Relaxed crystal structures

CsCu3S2 (P-3m1), relaxed in HSEsol:
{"group": "P-3m1", "cell": {"a": 5.358, "c": 6.542}, "sites": [["Cs", "1a", 0, 0, 0], ["Cu", "3f", 0.5, 0, 0.5], ["S", "2d", "1/3", "2/3", 0.2717]]}

CsAg3S2 (P63/mmc), relaxed in HSEsol:
{"group": "P6_3/mmc", "cell": {"a": 5.783, "c": 13.786}, "sites": [["Cs", "2b", 0, 0, 0.25], ["Ag", "6g", 0.5, 0, 0], ["S", "4f", "1/3", "2/3", 0.1214]]}

CsAg3S2 (R-3m), relaxed in HSEsol:
{"group": "R-3m", "cell": {"a": 5.799, "c": 21.134}, "sites": [["Cs", "3a", 0, 0, 0], ["Ag", "9d", 0.5, 0, 0.5], ["S", "6c", 0, 0, 0.2458]]}

FrAg3S2 (P-3m1), relaxed in HSEsol:
{"group": "P-3m1", "cell": {"a": 5.896, "c": 6.376}, "sites": [["Fr", "1a", 0, 0, 0], ["Ag", "3f", 0.5, 0, 0.5], ["S", "2d", "1/3", "2/3", 0.2438]]}

CsAg3Te2 (P-3m1), relaxed in HSEsol:
{"group": "P-3m1", "cell": {"a": 6.053, "c": 7.197}, "sites": [["Cs", "1a", 0, 0, 0], ["Ag", "3f", 0.5, 0, 0.5], ["Te", "2d", "1/3", "2/3", 0.2246]]}

CsAu3S2 (C2), relaxed in HSEsol:
{"group": "I2", "cell": {"a": 10.042, "b": 9.087, "c": 9.408, "beta": 92.87}, "sites": [["Cs", "4c", 0.7237, 0.955, 0.9276], ["Au", "4c", 0.9784, 0.0164, 0.2534], ["Au", "4c", 0.7374, 0.2618, 0.2365], ["Au", "2a", 0, 0.2702, 0], ["Au", "2b", 0.5, 0.2675, 0], ["S", "4c", 0.9656, 0.2679, 0.2391], ["S", "4c", 0.0085, 0.7632, 0.7443]]}

FrAu3S2 (C2), relaxed in HSEsol:
{"group": "C2", "cell": {"a": 13.621, "b": 9.107, "c": 9.548, "beta": 132}, "sites": [["Fr", "4c", 0.2247, 0, 0.2944], ["Au", "2a", 0, 0.6839, 0], ["Au", "2b", 0, 0.1837, 0.5], ["Au", "4c", 0.0236, 0.436, 0.7768], ["Au", "4c", 0.2386, 0.6903, 0.0058], ["S", "4c", 0.0118, 0.6886, 0.7712], ["S", "4c", 0.0351, 0.1852, 0.7707]]}
